Relaxed point defects in Fe5Ir3 (Cmmm)

Each is one defect in a periodic cell, named by the atoms that it adds and removes. Nearby atoms may have rearranged, and its site needn't be the most stable one. Unless it was free, the lattice is the bulk crystal's, which may come from another functional.

One interstitial H atom (Fe30HIr18, net moment 110.6 μB), relaxed in r2SCAN with the lattice free:
49
Lattice="0.0001 0.0007 -8.4347 8.9285 -4.2212 -4.2171 17.8555 -16.888 -16.8682" pbc="T T T"
Ir 23.821 -19.017 -27.428
Ir 23.821 -19.014 -23.214
Fe 19.307 -16.899 -23.213
Fe 22.334 -18.99 -21.106
Ir 20.834 -16.907 -21.103
Fe 16.379 -14.785 -21.103
Fe 19.352 -14.789 -21.103
Fe 19.305 -16.9 -18.993
Ir 17.867 -14.776 -18.996
Fe 13.447 -12.678 -18.998
Fe 16.333 -12.675 -18.998
Ir 11.911 -10.574 -18.996
Ir 20.842 -16.899 -16.885
Fe 16.391 -14.775 -16.886
Fe 19.352 -14.791 -16.884
Fe 14.895 -12.682 -16.886
Fe 13.407 -10.639 -16.896
H 13.393 -8.911 -16.427
Ir 17.867 -14.779 -14.775
Fe 13.447 -12.68 -14.772
Fe 16.334 -12.678 -14.775
Ir 11.904 -10.584 -14.768
Ir 14.899 -10.562 -14.769
Fe 10.468 -8.454 -14.774
Ir 8.939 -6.353 -14.776
Fe 13.346 -8.443 -14.7
Fe 14.889 -12.676 -12.669
Ir 17.862 -12.677 -12.668
Fe 13.404 -10.571 -12.665
Ir 8.94 -8.453 -12.669
Fe 11.912 -8.454 -12.663
Fe 7.456 -6.353 -12.667
Fe 10.426 -6.339 -12.668
Ir 14.895 -10.556 -10.561
Fe 10.463 -8.455 -10.565
Fe 13.353 -8.45 -10.577
Ir 8.938 -6.352 -10.561
Fe 7.504 -4.232 -10.55
Fe 11.848 -8.437 -8.466
Fe 10.417 -6.342 -8.451
Fe 7.454 -6.343 -8.449
Ir 5.971 -4.232 -8.443
Fe 4.476 -2.116 -8.449
Fe 7.51 -4.231 -6.352
Ir 2.983 -2.113 -6.344
Ir 6.025 -4.213 -4.252
Fe 0.012 -0.009 -4.235
Ir 2.982 -2.11 -2.125
Fe 0.011 -0.011 -0.017

One Fe vacancy (Fe39Ir24, net moment 146.7 μB), relaxed in r2SCAN:
63
Lattice="5.9474 -8.4279 0 5.9474 8.4279 0 -5.9474 0 8.4291" pbc="T T T"
Fe 4.493 -6.369 0
Fe 2.974 -4.214 0
Ir 5.947 -4.23 0
Fe 1.454 -2.059 0
Fe 4.461 -2.118 0
Fe 7.434 -2.118 0
Ir 2.991 0 0
Fe 5.947 0 0
Ir 8.904 0 0
Fe 1.454 2.059 0
Fe 4.461 2.118 0
Fe 7.434 2.118 0
Fe 2.974 4.214 0
Ir 5.947 4.23 0
Fe 4.493 6.369 0
Ir 5.947 -6.304 2.119
Fe 1.537 -4.219 2.105
Fe 4.411 -4.209 2.105
Ir 2.964 -2.093 2.101
Ir 5.947 -2.114 2.106
Ir 8.931 -2.093 2.101
Fe -1.406 0 2.061
Fe 1.406 0 2.061
Fe 4.506 0 2.113
Fe 7.388 0 2.113
Ir 2.964 2.093 2.101
Ir 5.947 2.114 2.106
Ir 8.931 2.093 2.101
Fe 1.537 4.219 2.105
Fe 4.411 4.209 2.105
Ir 5.947 6.304 2.119
Fe 1.492 -6.321 4.209
Ir 0 -4.214 4.215
Fe 2.974 -4.214 4.215
Fe -1.492 -2.107 4.221
Fe 1.492 -2.107 4.221
Fe 4.455 -2.107 4.209
Ir -2.974 0 4.215
Fe 0 0 4.202
Ir 2.974 0 4.215
Fe 5.947 0 4.228
Fe -1.492 2.107 4.221
Fe 1.492 2.107 4.221
Fe 4.455 2.107 4.209
Ir 0 4.214 4.215
Fe 2.974 4.214 4.215
Fe 1.492 6.321 4.209
Ir 0 -6.304 6.31
Fe 1.537 -4.209 6.324
Fe 4.411 -4.219 6.324
Ir -2.984 -2.093 6.328
Ir 0 -2.114 6.323
Ir 2.984 -2.093 6.328
Fe -1.441 0 6.316
Fe 1.441 0 6.316
Ir -2.984 2.093 6.328
Ir 0 2.114 6.323
Ir 2.984 2.093 6.328
Fe 1.537 4.209 6.324
Fe 4.411 4.219 6.324
Ir 0 6.304 6.31
Fe 4.541 0 6.368
Fe 7.354 0 6.368

Cu in place of one Fe atom (CuFe39Ir24, net moment 146.9 μB), relaxed in r2SCAN:
64
Lattice="5.9474 -8.4279 0 5.9474 8.4279 0 -5.9474 0 8.4291" pbc="T T T"
Fe 4.454 -6.308 0
Fe 7.441 -6.308 0
Fe 2.974 -4.214 0
Ir 5.947 -4.211 0
Fe 4.46 -2.106 0
Fe 7.435 -2.106 0
Cu 0 0 0
Ir 2.957 0 0
Fe 5.947 0 0
Ir 8.938 0 0
Fe 4.46 2.106 0
Fe 7.435 2.106 0
Fe 2.974 4.214 0
Ir 5.947 4.211 0
Fe 4.454 6.308 0
Fe 7.441 6.308 0
Ir 5.947 -6.32 2.101
Fe 1.532 -4.216 2.108
Fe 4.416 -4.212 2.108
Ir 2.972 -2.1 2.108
Ir 5.947 -2.112 2.106
Ir 8.923 -2.1 2.108
Fe -1.441 0 2.12
Fe 1.441 0 2.12
Fe 4.504 0 2.105
Fe 7.391 0 2.105
Ir 2.972 2.1 2.108
Ir 5.947 2.112 2.106
Ir 8.923 2.1 2.108
Fe 1.532 4.216 2.108
Fe 4.416 4.212 2.108
Ir 5.947 6.32 2.101
Fe 1.488 -6.319 4.212
Ir 0 -4.214 4.215
Fe 2.974 -4.214 4.215
Fe -1.488 -2.108 4.217
Fe 1.488 -2.108 4.217
Fe 4.46 -2.108 4.212
Ir -2.974 0 4.215
Fe 0 0 4.216
Ir 2.974 0 4.215
Fe 5.947 0 4.213
Fe -1.488 2.108 4.217
Fe 1.488 2.108 4.217
Fe 4.46 2.108 4.212
Ir 0 4.214 4.215
Fe 2.974 4.214 4.215
Fe 1.488 6.319 4.212
Ir 0 -6.32 6.328
Fe 1.532 -4.212 6.321
Fe 4.416 -4.216 6.321
Ir -2.975 -2.1 6.321
Ir 0 -2.112 6.323
Ir 2.975 -2.1 6.321
Fe -1.443 0 6.324
Fe 1.443 0 6.324
Fe 4.506 0 6.31
Fe 7.389 0 6.31
Ir -2.975 2.1 6.321
Ir 0 2.112 6.323
Ir 2.975 2.1 6.321
Fe 1.532 4.212 6.321
Fe 4.416 4.216 6.321
Ir 0 6.32 6.328

Cu in place of one Ir atom (CuFe40Ir23, net moment 147.5 μB), relaxed in r2SCAN:
64
Lattice="5.9474 -8.4279 0 5.9474 8.4279 0 -5.9474 0 8.4291" pbc="T T T"
Fe 4.465 -6.317 0.001
Fe 2.978 -4.209 0.001
Ir 5.951 -4.212 0.001
Fe 1.505 -2.081 0.001
Fe 4.45 -2.081 0.001
Fe 7.438 -2.107 0.001
Fe 0.018 0.002 0.001
Cu 2.978 0.002 0.001
Fe 5.938 0.002 0.001
Ir 8.925 0.002 0.001
Fe 1.505 2.085 0.001
Fe 4.45 2.085 0.001
Fe 7.438 2.111 0.001
Fe 2.978 4.213 0.001
Ir 5.951 4.216 0.001
Fe 4.465 6.321 0.001
Ir 2.978 -6.326 2.11
Fe 1.533 -4.212 2.106
Fe 4.422 -4.212 2.106
Ir 0.008 -2.108 2.105
Ir 2.978 -2.085 2.095
Ir 5.947 -2.108 2.105
Fe -1.438 0.002 2.113
Fe 1.46 0.002 2.082
Fe 4.495 0.002 2.082
Fe 7.394 0.002 2.113
Ir 0.008 2.112 2.105
Ir 2.978 2.09 2.095
Ir 5.947 2.112 2.105
Fe 1.533 4.217 2.106
Fe 4.422 4.217 2.106
Ir 2.978 6.33 2.11
Fe 1.488 -6.321 4.215
Ir 0.004 -4.212 4.216
Fe 2.978 -4.212 4.216
Fe -1.48 -2.102 4.215
Fe 1.488 -2.102 4.217
Fe 4.467 -2.102 4.217
Fe 7.435 -2.102 4.215
Ir -2.97 0.002 4.227
Fe 0.004 0.002 4.216
Ir 2.978 0.002 4.205
Fe 5.951 0.002 4.216
Fe -1.48 2.107 4.215
Fe 1.488 2.107 4.217
Fe 4.467 2.107 4.217
Ir 0.004 4.216 4.216
Fe 2.978 4.216 4.216
Ir 0.008 -6.316 6.327
Fe 1.533 -4.211 6.326
Fe 4.422 -4.211 6.326
Ir -2.97 -2.085 6.337
Ir -0.001 -2.108 6.327
Ir 2.978 -2.098 6.322
Fe -1.452 0.002 6.35
Fe 1.446 0.002 6.319
Fe 4.509 0.002 6.319
Fe 7.408 0.002 6.35
Ir -2.97 2.09 6.337
Ir -0.001 2.112 6.327
Ir 2.978 2.102 6.322
Fe 1.533 4.215 6.326
Fe 4.422 4.215 6.326
Ir 0.008 6.32 6.327

One Ir vacancy (Fe40Ir23, net moment 147.4 μB), relaxed in r2SCAN:
63
Lattice="5.9474 -8.4279 0 5.9474 8.4279 0 -5.9474 0 8.4291" pbc="T T T"
Fe 4.463 -6.316 0
Fe 2.974 -4.206 0
Ir 5.947 -4.214 0
Fe 7.432 -2.112 0
Fe 1.542 -2.029 0
Fe 4.405 -2.029 0
Fe 5.962 0 0
Ir 8.921 0 0
Fe 11.881 0 0
Fe 1.542 2.029 0
Fe 4.405 2.029 0
Fe 7.432 2.112 0
Fe 2.974 4.206 0
Ir 5.947 4.214 0
Fe 4.463 6.316 0
Fe 1.499 0 2.022
Fe 4.448 0 2.022
Fe 1.523 -4.223 2.102
Fe 4.424 -4.223 2.102
Ir 0.018 -2.102 2.095
Ir 2.974 -2.112 2.116
Ir 5.929 -2.102 2.095
Ir 8.921 -2.096 2.108
Fe -1.439 0 2.12
Fe 7.387 0 2.12
Ir 0.018 2.102 2.095
Ir 2.974 2.112 2.116
Ir 5.929 2.102 2.095
Ir 8.921 2.096 2.108
Fe 1.523 4.223 2.102
Fe 4.424 4.223 2.102
Ir 0 -4.214 4.215
Fe 2.974 -4.214 4.215
Fe -1.477 -2.1 4.208
Fe 1.477 -2.1 4.222
Fe 4.47 -2.1 4.222
Fe 7.425 -2.1 4.208
Ir -2.974 0 4.24
Fe 0 0 4.215
Ir 2.974 0 4.189
Fe 5.947 0 4.215
Fe -1.477 2.1 4.208
Fe 1.477 2.1 4.222
Fe 4.47 2.1 4.222
Fe 7.425 2.1 4.208
Ir 0 4.214 4.215
Fe 2.974 4.214 4.215
Ir 0.018 -6.326 6.334
Ir 2.974 -6.316 6.313
Fe 1.523 -4.205 6.327
Fe 4.424 -4.205 6.327
Ir -0.018 -2.102 6.334
Ir 2.974 -2.096 6.321
Fe 1.439 0 6.309
Fe 4.508 0 6.309
Ir -0.018 2.102 6.334
Ir 2.974 2.096 6.321
Fe 1.523 4.205 6.327
Fe 4.424 4.205 6.327
Ir 0.018 6.326 6.334
Ir 2.974 6.316 6.313
Fe -4.448 0 6.407
Fe -1.499 0 6.407
